Relaxed structures: Na3InCl6

Hydrostatic pressure was applied to Na3InCl6. The atoms and the lattice relaxed at each pressure.

Na3InCl6 (R3), relaxed in r2SCAN+SOC (our DFT code):
{"group": "R3", "cell": {"a": 6.862, "c": 18.348}, "sites": [["Cl", "9b", 0.0083, 0.3758, 0.4317], ["Cl", "9b", 0.0456, 0.6765, 0.2713], ["In", "3a", 0, 0, 0.6904], ["Na", "3a", 0, 0, 0.0001], ["Na", "3a", 0, 0, 0.1995], ["Na", "3a", 0, 0, 0.4919]]}

Na3InCl6 (R3), relaxed in LDA (SIESTA):
{"group": "R3", "cell": {"a": 6.797, "c": 17.504}, "sites": [["Cl", "9b", 0.0013, 0.3765, 0.4348], ["Cl", "9b", 0.0428, 0.6696, 0.268], ["In", "3a", 0, 0, 0.692], ["Na", "3a", 0, 0, 0.2049], ["Na", "3a", 0, 0, 0.4865], ["Na", "3a", 0, 0, 0.9987]]}

Na3InCl6 (R3), at 1 GPa, relaxed in HSE06 (our DFT code):
{"group": "R3", "cell": {"a": 6.833, "c": 18.189}, "sites": [["Cl", "9b", 0.0083, 0.3758, 0.4319], ["Cl", "9b", 0.0456, 0.676, 0.2711], ["In", "3a", 0, 0, 0.6907], ["Na", "3a", 0, 0, 0.2004], ["Na", "3a", 0, 0, 0.4909], ["Na", "3a", 0, 0, 0.9994]]}

Na3InCl6 (R3), at 1 GPa, relaxed in PBEsol (VASP):
{"group": "R3", "cell": {"a": 6.792, "c": 17.902}, "sites": [["Cl", "9b", 0.0085, 0.711, 0.3964], ["Cl", "9b", 0.0427, 0.3395, 0.9002], ["In", "3a", 0, 0, 0.3092], ["Na", "3a", 0, 0, 0.0006], ["Na", "3a", 0, 0, 0.5101], ["Na", "3a", 0, 0, 0.7995]]}

Na3InCl6 (R3), at 1 GPa, relaxed in r2SCAN (our DFT code):
{"group": "R3", "cell": {"a": 6.784, "c": 18.101}, "sites": [["Cl", "9b", 0.0066, 0.3732, 0.4324], ["Cl", "9b", 0.0425, 0.6757, 0.2706], ["In", "3a", 0, 0, 0.6904], ["Na", "3a", 0, 0, 0.0004], ["Na", "3a", 0, 0, 0.1988], ["Na", "3a", 0, 0, 0.492]]}

Na3InCl6 (R3), at 1 GPa, relaxed in r2SCAN+SOC (our DFT code):
{"group": "R3", "cell": {"a": 6.784, "c": 18.101}, "sites": [["Cl", "9b", 0.009, 0.7092, 0.3961], ["Cl", "9b", 0.0399, 0.3399, 0.9009], ["In", "3a", 0, 0, 0.3096], ["Na", "3a", 0, 0, 0.508], ["Na", "3a", 0, 0, 0.8011], ["Na", "3a", 0, 0, 0.9996]]}

Na3InCl6 (R3), at 1 GPa, relaxed in LDA (SIESTA):
{"group": "R3", "cell": {"a": 6.742, "c": 17.241}, "sites": [["Cl", "9b", 0, 0.3751, 0.4357], ["Cl", "9b", 0.0402, 0.6676, 0.2671], ["In", "3a", 0, 0, 0.692], ["Na", "3a", 0, 0, 0.2055], ["Na", "3a", 0, 0, 0.4855], ["Na", "3a", 0, 0, 0.9991]]}

Na3InCl6 (R3), at 2 GPa, relaxed in HSE06 (our DFT code):
{"group": "R3", "cell": {"a": 6.764, "c": 17.953}, "sites": [["Cl", "9b", 0.0066, 0.3737, 0.4327], ["Cl", "9b", 0.043, 0.6753, 0.2705], ["In", "3a", 0, 0, 0.6907], ["Na", "3a", 0, 0, 0.1998], ["Na", "3a", 0, 0, 0.4909], ["Na", "3a", 0, 0, 0.9998]]}

Na3InCl6 (R3), at 2 GPa, relaxed in PBEsol (VASP):
{"group": "R3", "cell": {"a": 6.731, "c": 17.656}, "sites": [["Cl", "9b", 0.0072, 0.7084, 0.3972], ["Cl", "9b", 0.041, 0.3381, 0.8995], ["In", "3a", 0, 0, 0.3092], ["Na", "3a", 0, 0, 0.0003], ["Na", "3a", 0, 0, 0.5105], ["Na", "3a", 0, 0, 0.7995]]}

Na3InCl6 (R3), at 2 GPa, relaxed in r2SCAN (our DFT code):
{"group": "R3", "cell": {"a": 6.718, "c": 17.9}, "sites": [["Cl", "9b", 0.0081, 0.7065, 0.3967], ["Cl", "9b", 0.0377, 0.3386, 0.9004], ["In", "3a", 0, 0, 0.3097], ["Na", "3a", 0, 0, 0.5078], ["Na", "3a", 0, 0, 0.8016], ["Na", "3a", 0, 0, 0.9991]]}

Na3InCl6 (R3), at 2 GPa, relaxed in r2SCAN+SOC (our DFT code):
{"group": "R3", "cell": {"a": 6.718, "c": 17.9}, "sites": [["Cl", "9b", 0.0053, 0.371, 0.4329], ["Cl", "9b", 0.0399, 0.6747, 0.27], ["In", "3a", 0, 0, 0.6903], ["Na", "3a", 0, 0, 0.0009], ["Na", "3a", 0, 0, 0.1984], ["Na", "3a", 0, 0, 0.4922]]}

Na3InCl6 (R3), at 2 GPa, relaxed in LDA (SIESTA):
{"group": "R3", "cell": {"a": 6.696, "c": 17.013}, "sites": [["Cl", "9b", 0.0011, 0.375, 0.5636], ["Cl", "9b", 0.0388, 0.6676, 0.067], ["In", "3a", 0, 0, 0.308], ["Na", "3a", 0, 0, 0.0004], ["Na", "3a", 0, 0, 0.5153], ["Na", "3a", 0, 0, 0.7939]]}

Na3InCl6 (R3), at 3 GPa, relaxed in HSE06 (our DFT code):
{"group": "R3", "cell": {"a": 6.704, "c": 17.756}, "sites": [["Cl", "9b", 0.0054, 0.3718, 0.4332], ["Cl", "9b", 0.0406, 0.6744, 0.27], ["In", "3a", 0, 0, 0.6906], ["Na", "3a", 0, 0, 0.0002], ["Na", "3a", 0, 0, 0.1994], ["Na", "3a", 0, 0, 0.4909]]}

Na3InCl6 (R3), at 3 GPa, relaxed in PBEsol (VASP):
{"group": "R3", "cell": {"a": 6.678, "c": 17.444}, "sites": [["Cl", "9b", 0.0059, 0.706, 0.3978], ["Cl", "9b", 0.0395, 0.337, 0.8989], ["In", "3a", 0, 0, 0.3092], ["Na", "3a", 0, 0, 0.5108], ["Na", "3a", 0, 0, 0.7994], ["Na", "3a", 0, 0, 0.9999]]}

Na3InCl6 (R3), at 3 GPa, relaxed in r2SCAN (our DFT code):
{"group": "R3", "cell": {"a": 6.66, "c": 17.732}, "sites": [["Cl", "9b", 0.0071, 0.704, 0.3972], ["Cl", "9b", 0.0358, 0.3376, 0.9], ["In", "3a", 0, 0, 0.3098], ["Na", "3a", 0, 0, 0.5075], ["Na", "3a", 0, 0, 0.802], ["Na", "3a", 0, 0, 0.9986]]}

Na3InCl6 (R3), at 3 GPa, relaxed in r2SCAN+SOC (our DFT code):
{"group": "R3", "cell": {"a": 6.66, "c": 17.732}, "sites": [["Cl", "9b", 0.0071, 0.704, 0.3972], ["Cl", "9b", 0.0358, 0.3376, 0.9], ["In", "3a", 0, 0, 0.3098], ["Na", "3a", 0, 0, 0.5075], ["Na", "3a", 0, 0, 0.802], ["Na", "3a", 0, 0, 0.9985]]}

Na3InCl6 (R3), at 3 GPa, relaxed in LDA (SIESTA):
{"group": "R3", "cell": {"a": 6.655, "c": 16.813}, "sites": [["Cl", "9b", 0.0027, 0.7052, 0.599], ["Cl", "9b", 0.0416, 0.3353, 0.7703], ["In", "3a", 0, 0, 0.692], ["Na", "3a", 0, 0, 0], ["Na", "3a", 0, 0, 0.2068], ["Na", "3a", 0, 0, 0.4839]]}

Na3InCl6 (R3), at 4 GPa, relaxed in HSE06 (our DFT code):
{"group": "R3", "cell": {"a": 6.652, "c": 17.584}, "sites": [["Cl", "9b", 0.0068, 0.705, 0.3972], ["Cl", "9b", 0.0369, 0.3377, 0.8997], ["In", "3a", 0, 0, 0.3094], ["Na", "3a", 0, 0, 0.5089], ["Na", "3a", 0, 0, 0.8008], ["Na", "3a", 0, 0, 0.9994]]}

Na3InCl6 (R3), at 4 GPa, relaxed in PBEsol (VASP):
{"group": "R3", "cell": {"a": 6.635, "c": 17.248}, "sites": [["Cl", "9b", 0.0043, 0.7038, 0.3985], ["Cl", "9b", 0.0385, 0.3361, 0.8983], ["In", "3a", 0, 0, 0.3092], ["Na", "3a", 0, 0, 0.5113], ["Na", "3a", 0, 0, 0.7991], ["Na", "3a", 0, 0, 0.9994]]}

Na3InCl6 (R3), at 4 GPa, relaxed in r2SCAN (our DFT code):
{"group": "R3", "cell": {"a": 6.608, "c": 17.589}, "sites": [["Cl", "9b", 0.0035, 0.3674, 0.4336], ["Cl", "9b", 0.0351, 0.6728, 0.269], ["In", "3a", 0, 0, 0.69], ["Na", "3a", 0, 0, 0.002], ["Na", "3a", 0, 0, 0.1977], ["Na", "3a", 0, 0, 0.4929]]}

Na3InCl6 (R3), at 4 GPa, relaxed in r2SCAN+SOC (our DFT code):
{"group": "R3", "cell": {"a": 6.608, "c": 17.591}, "sites": [["Cl", "9b", 0.0035, 0.3674, 0.4336], ["Cl", "9b", 0.035, 0.6728, 0.269], ["In", "3a", 0, 0, 0.69], ["Na", "3a", 0, 0, 0.002], ["Na", "3a", 0, 0, 0.1977], ["Na", "3a", 0, 0, 0.4929]]}

Na3InCl6 (R3), at 4 GPa, relaxed in LDA (SIESTA):
{"group": "R3", "cell": {"a": 6.62, "c": 16.633}, "sites": [["Cl", "9b", 0.0029, 0.375, 0.5625], ["Cl", "9b", 0.0384, 0.6711, 0.0683], ["In", "3a", 0, 0, 0.308], ["Na", "3a", 0, 0, 0.5169], ["Na", "3a", 0, 0, 0.7924], ["Na", "3a", 0, 0, 0.9995]]}
